Relaxed structures from a DFT study of C on O's site next to S on O's site in HfO2 (P21/c); at a 3-fold site of O

They can include metastable forms, forms that only their symmetry keeps from distorting, and reference structures, such as a clean host or a free molecule. Many lattices were held, and may come from another functional. Learned potentials proposed many of the starting structures, and made any amorphous part.

A supercell with the defect (1 C, 32 Hf, 62 O and 1 S atoms, charge +1, net moment 1 μB), relaxed in HSE06:
96
Lattice="1.7293 0 -10.4475 9.3624 0 5.2101 -5.1136 -10.3633 0.0068" pbc="T T T"
O -1.435 -8.478 -9.473
Hf 0.383 -2.373 -9.352
Hf -2.518 -10.138 -8.906
O -0.723 -5.991 -8.683
O 4.335 -0.847 -8.67
O 1.062 -9.026 -7.954
O 1.053 -3.84 -7.943
O 1.543 -6.522 -7.73
O 1.527 -1.327 -7.72
O 3.342 -4.308 -7.057
O -1.787 -9.538 -6.982
Hf -0.007 -5.409 -6.753
Hf 5.039 -5.361 -6.767
Hf 5.077 -0.215 -6.767
Hf 2.199 -7.976 -6.317
Hf 2.183 -2.803 -6.324
Hf 7.297 -2.799 -6.328
O 3.925 -1.753 -6.064
O -1.192 -6.932 -6.042
O 3.912 -6.884 -6.015
O 0.637 -9.102 -5.361
O 5.736 -3.928 -5.35
O 5.659 -9.082 -5.301
O 0.627 -3.931 -5.335
O 6.223 -1.246 -5.16
O 1.106 -6.434 -5.118
O 6.198 -6.418 -5.104
O 1.119 -1.268 -5.123
O 2.916 -8.603 -4.409
O 2.929 -3.451 -4.428
O 8.007 -3.416 -4.413
O -2.199 -8.642 -4.345
Hf 4.656 -2.384 -4.173
Hf -0.461 -7.556 -4.148
Hf 4.625 -7.549 -4.102
Hf -0.474 -2.407 -4.143
Hf -3.324 -10.234 -3.764
Hf 1.797 -10.142 -3.764
Hf 1.751 -4.962 -3.701
Hf 6.886 -4.947 -3.696
O 3.602 -0.797 -3.468
O 8.623 -0.821 -3.457
O -1.652 -6.066 -3.415
O 3.462 -6.038 -3.398
O 0.236 -9.014 -2.761
O 5.281 -9.019 -2.7
O 0.142 -3.921 -2.725
O 5.312 -3.858 -2.729
O 0.605 -1.445 -2.559
O 5.94 -1.413 -2.569
O 0.671 -6.526 -2.501
O 5.782 -6.515 -2.493
O 2.452 -9.539 -1.789
O 7.623 -4.358 -1.808
O 2.499 -4.281 -1.816
Hf -0.927 -5.45 -1.533
Hf 4.224 -5.376 -1.532
Hf 4.645 -0.222 -1.536
Hf 9.32 -0.212 -1.54
S -2.832 -10.216 -1.193
Hf 6.435 -7.992 -1.084
Hf 1.376 -7.944 -1.071
Hf 1.216 -2.894 -1.09
Hf 6.483 -2.864 -1.093
O -2.068 -7.058 -0.858
C 2.912 -1.426 -0.912
O 3.078 -6.898 -0.798
O 8.191 -1.762 -0.828
O -0.146 -9.104 -0.089
O 4.877 -9.124 -0.108
O -0.296 -3.965 -0.092
O 4.856 -3.899 -0.127
O 0.216 -6.446 0.1
O 5.363 -6.427 0.124
O 0.177 -1.274 0.124
O 5.455 -1.285 0.098
O 2.119 -8.621 0.827
O 2.074 -3.468 0.771
O 7.175 -3.484 0.808
Hf -1.341 -7.574 1.103
Hf 3.822 -7.554 1.106
Hf 3.79 -2.361 1.075
Hf 0.937 -10.13 1.548
Hf 0.882 -4.969 1.514
Hf 5.995 -4.969 1.534
O 2.609 -6.044 1.794
O 7.748 -0.848 1.784
O 4.585 -9.005 2.527
O 4.429 -3.823 2.483
O 4.916 -1.329 2.685
O 4.886 -6.485 2.753
O 1.661 -9.486 3.424
O 6.714 -4.365 3.442
Hf 8.491 -0.233 3.686
Hf 5.436 -7.859 4.252
O 7.291 -1.735 4.378

A supercell with the defect (1 C, 32 Hf, 62 O and 1 S atoms, charge +1, net moment 1 μB), relaxed in PBEsol:
96
Lattice="1.7293 0 -10.4475 9.3624 0 5.2101 -5.1136 -10.3633 0.0068" pbc="T T T"
O -1.433 -8.476 -9.47
Hf 0.387 -2.37 -9.35
Hf -2.525 -10.137 -8.909
O -0.717 -5.982 -8.697
O 4.337 -0.837 -8.673
O 1.055 -9.026 -7.943
O 1.045 -3.839 -7.935
O 1.554 -6.527 -7.74
O 1.535 -1.33 -7.728
O -1.792 -9.547 -6.976
O 3.337 -4.323 -7.041
Hf 0 -5.414 -6.755
Hf 5.049 -5.368 -6.767
Hf 5.082 -0.218 -6.763
Hf 2.195 -7.982 -6.317
Hf 2.179 -2.807 -6.324
Hf 7.291 -2.802 -6.329
O -1.187 -6.942 -6.055
O 3.928 -1.761 -6.069
O 3.921 -6.901 -6.031
O 0.626 -9.103 -5.351
O 5.651 -9.087 -5.294
O 0.619 -3.934 -5.329
O 5.725 -3.929 -5.34
O 6.23 -1.244 -5.164
O 1.117 -6.432 -5.126
O 6.208 -6.415 -5.116
O 1.125 -1.264 -5.133
O 2.909 -8.588 -4.394
O 2.918 -3.431 -4.409
O 8.001 -3.404 -4.402
O -2.205 -8.63 -4.341
Hf 4.66 -2.378 -4.166
Hf -0.458 -7.548 -4.149
Hf 4.632 -7.544 -4.104
Hf -0.468 -2.404 -4.144
Hf -3.332 -10.228 -3.763
Hf 1.788 -10.137 -3.763
Hf 1.745 -4.956 -3.701
Hf 6.88 -4.946 -3.698
O 3.607 -0.775 -3.468
O 8.629 -0.807 -3.469
O -1.649 -6.052 -3.427
O 3.471 -6.021 -3.416
O 0.226 -9.004 -2.752
O 5.272 -9.018 -2.694
O 0.133 -3.915 -2.717
O 5.303 -3.857 -2.721
O 0.625 -1.443 -2.566
O 5.945 -1.418 -2.577
O 0.68 -6.523 -2.51
O 5.793 -6.517 -2.505
O 2.438 -9.559 -1.773
O 7.618 -4.374 -1.797
O 2.498 -4.29 -1.801
Hf -0.923 -5.451 -1.531
Hf 4.232 -5.382 -1.532
Hf 4.647 -0.225 -1.535
Hf 9.324 -0.217 -1.539
S -2.844 -10.228 -1.173
Hf 6.43 -7.996 -1.086
Hf 1.366 -7.948 -1.074
Hf 1.216 -2.896 -1.085
Hf 6.476 -2.87 -1.094
O -2.057 -7.071 -0.87
C 2.919 -1.429 -0.901
O 3.086 -6.916 -0.817
O 8.197 -1.777 -0.843
O -0.162 -9.105 -0.077
O 4.865 -9.125 -0.102
O -0.305 -3.967 -0.083
O 4.847 -3.902 -0.118
O 0.227 -6.445 0.092
O 5.371 -6.424 0.111
O 0.189 -1.279 0.119
O 5.47 -1.286 0.097
O 2.109 -8.607 0.839
O 2.071 -3.461 0.785
O 7.17 -3.472 0.821
Hf -1.331 -7.572 1.103
Hf 3.827 -7.551 1.103
Hf 3.793 -2.351 1.071
Hf 0.933 -10.128 1.549
Hf 0.877 -4.967 1.513
Hf 5.985 -4.963 1.532
O 2.618 -6.032 1.779
O 7.762 -0.835 1.771
O 4.579 -9.008 2.532
O 4.42 -3.822 2.493
O 4.899 -6.491 2.74
O 4.924 -1.329 2.68
O 1.658 -9.5 3.438
O 6.705 -4.378 3.455
Hf 8.502 -0.236 3.688
Hf 5.442 -7.872 4.243
O 7.3 -1.749 4.365

A supercell with the defect (1 C, 32 Hf, 62 O and 1 S atoms, charge +1, net moment 1 μB), relaxed in RPBE:
96
Lattice="1.7293 0 -10.4475 9.3624 0 5.2101 -5.1136 -10.3633 0.0068" pbc="T T T"
O -1.459 -8.443 -9.433
Hf 0.384 -2.377 -9.348
Hf -2.527 -10.143 -8.907
O -0.688 -5.943 -8.745
O 4.355 -0.806 -8.699
O 1.037 -9.027 -7.936
O 1.03 -3.835 -7.926
O 1.566 -6.536 -7.751
O 1.547 -1.334 -7.734
O 3.304 -4.369 -6.998
O -1.819 -9.583 -6.936
Hf 0.003 -5.41 -6.759
Hf 5.051 -5.366 -6.77
Hf 5.08 -0.213 -6.763
Hf 2.192 -7.979 -6.318
Hf 2.178 -2.802 -6.321
Hf 7.288 -2.798 -6.328
O -1.162 -6.977 -6.093
O 3.949 -6.945 -6.074
O 3.954 -1.802 -6.105
O 0.611 -9.104 -5.344
O 5.643 -9.097 -5.291
O 0.604 -3.939 -5.319
O 5.708 -3.935 -5.331
O 6.245 -1.239 -5.174
O 1.132 -6.426 -5.136
O 6.222 -6.41 -5.129
O 1.14 -1.257 -5.139
O 2.882 -8.546 -4.354
O 2.889 -3.388 -4.367
O 7.969 -3.361 -4.361
O -2.231 -8.59 -4.3
Hf -0.458 -7.549 -4.152
Hf 4.661 -2.384 -4.165
Hf 4.636 -7.546 -4.108
Hf -0.466 -2.407 -4.144
Hf -3.325 -10.229 -3.752
Hf 1.791 -10.139 -3.765
Hf 1.742 -4.958 -3.698
Hf 6.881 -4.953 -3.7
O -1.626 -6.013 -3.462
O 3.5 -5.979 -3.458
O 8.658 -0.765 -3.508
O 3.633 -0.738 -3.505
O 0.22 -8.989 -2.749
O 5.255 -9.012 -2.685
O 0.113 -3.908 -2.705
O 5.289 -3.852 -2.713
O 0.644 -1.44 -2.572
O 5.962 -1.424 -2.589
O 0.696 -6.519 -2.517
O 5.809 -6.519 -2.516
O 7.59 -4.417 -1.76
O 2.475 -4.321 -1.763
O 2.404 -9.604 -1.73
Hf -0.929 -5.45 -1.529
Hf 4.233 -5.376 -1.534
Hf 4.657 -0.218 -1.543
Hf 9.323 -0.211 -1.536
S -2.82 -10.233 -1.145
Hf 6.429 -7.99 -1.086
Hf 1.366 -7.941 -1.074
Hf 1.209 -2.888 -1.08
Hf 6.477 -2.868 -1.094
O -2.03 -7.126 -0.916
O 3.118 -6.96 -0.861
O 8.226 -1.818 -0.882
C 2.942 -1.462 -0.944
O -0.172 -9.107 -0.068
O 4.852 -9.127 -0.09
O -0.323 -3.974 -0.073
O 4.828 -3.901 -0.113
O 0.239 -6.443 0.083
O 5.386 -6.417 0.1
O 0.196 -1.28 0.116
O 5.483 -1.283 0.09
O 2.042 -3.424 0.826
O 2.083 -8.567 0.881
O 7.143 -3.432 0.861
Hf -1.334 -7.585 1.098
Hf 3.831 -7.56 1.101
Hf 3.789 -2.355 1.071
Hf 0.931 -10.134 1.549
Hf 0.875 -4.974 1.515
Hf 5.982 -4.966 1.532
O 2.646 -5.993 1.737
O 7.793 -0.793 1.73
O 4.564 -9.015 2.545
O 4.403 -3.819 2.501
O 4.914 -6.502 2.727
O 4.939 -1.334 2.671
O 1.627 -9.544 3.477
O 6.67 -4.424 3.5
Hf 8.5 -0.232 3.686
Hf 5.449 -7.877 4.234
O 7.326 -1.794 4.323

A supercell with the defect (1 C, 32 Hf, 62 O and 1 S atoms, charge +1, net moment 1 μB), relaxed in r2SCAN:
96
Lattice="1.7293 0 -10.4475 9.3624 0 5.2101 -5.1136 -10.3633 0.0068" pbc="T T T"
O -1.445 -8.463 -9.455
Hf 0.385 -2.375 -9.35
Hf -2.521 -10.141 -8.907
O -0.711 -5.974 -8.704
O 4.342 -0.834 -8.68
O 1.051 -9.027 -7.946
O 1.044 -3.838 -7.936
O 1.553 -6.526 -7.738
O 1.537 -1.329 -7.726
O -1.797 -9.553 -6.967
O 3.331 -4.327 -7.037
Hf -0.003 -5.408 -6.755
Hf 5.045 -5.363 -6.768
Hf 5.079 -0.214 -6.765
Hf 2.195 -7.976 -6.318
Hf 2.18 -2.802 -6.323
Hf 7.293 -2.798 -6.328
O -1.183 -6.945 -6.059
O 3.934 -1.769 -6.078
O 3.923 -6.903 -6.036
O 0.626 -9.102 -5.354
O 5.653 -9.088 -5.298
O 0.617 -3.933 -5.329
O 5.724 -3.929 -5.343
O 6.232 -1.244 -5.165
O 1.117 -6.432 -5.125
O 6.207 -6.415 -5.114
O 1.127 -1.265 -5.13
O 2.907 -8.586 -4.391
O 2.916 -3.431 -4.406
O 7.995 -3.399 -4.396
O -2.209 -8.626 -4.332
Hf 4.66 -2.385 -4.17
Hf -0.459 -7.555 -4.149
Hf 4.63 -7.549 -4.104
Hf -0.471 -2.407 -4.143
Hf -3.327 -10.232 -3.76
Hf 1.794 -10.142 -3.765
Hf 1.746 -4.961 -3.701
Hf 6.882 -4.95 -3.698
O 3.613 -0.777 -3.483
O 8.634 -0.804 -3.473
O -1.644 -6.05 -3.43
O 3.474 -6.02 -3.419
O 0.23 -9.005 -2.756
O 5.271 -9.018 -2.696
O 0.13 -3.917 -2.717
O 5.302 -3.857 -2.723
O 0.617 -1.443 -2.565
O 5.949 -1.417 -2.576
O 0.681 -6.523 -2.507
O 5.793 -6.516 -2.503
O 2.436 -9.56 -1.769
O 7.613 -4.376 -1.792
O 2.49 -4.294 -1.797
Hf -0.926 -5.449 -1.53
Hf 4.228 -5.376 -1.533
Hf 4.654 -0.219 -1.538
Hf 9.323 -0.211 -1.538
S -2.821 -10.218 -1.177
Hf 6.432 -7.99 -1.086
Hf 1.371 -7.942 -1.072
Hf 1.21 -2.892 -1.088
Hf 6.479 -2.865 -1.093
O -2.057 -7.077 -0.875
C 2.923 -1.438 -0.926
O 3.091 -6.918 -0.82
O 8.201 -1.779 -0.846
O -0.155 -9.103 -0.08
O 4.866 -9.123 -0.102
O -0.307 -3.967 -0.085
O 4.845 -3.9 -0.121
O 0.226 -6.445 0.093
O 5.373 -6.425 0.114
O 0.185 -1.278 0.12
O 5.466 -1.284 0.096
O 2.107 -8.604 0.845
O 2.064 -3.454 0.789
O 7.165 -3.468 0.825
Hf -1.338 -7.577 1.103
Hf 3.827 -7.556 1.104
Hf 3.792 -2.362 1.076
Hf 0.932 -10.131 1.548
Hf 0.878 -4.971 1.514
Hf 5.99 -4.97 1.533
O 2.621 -6.028 1.775
O 7.76 -0.832 1.766
O 4.57 -9.009 2.532
O 4.419 -3.823 2.49
O 4.899 -6.491 2.743
O 4.925 -1.33 2.681
O 1.649 -9.504 3.442
O 6.7 -4.384 3.461
Hf 8.493 -0.232 3.686
Hf 5.441 -7.867 4.244
O 7.301 -1.753 4.36
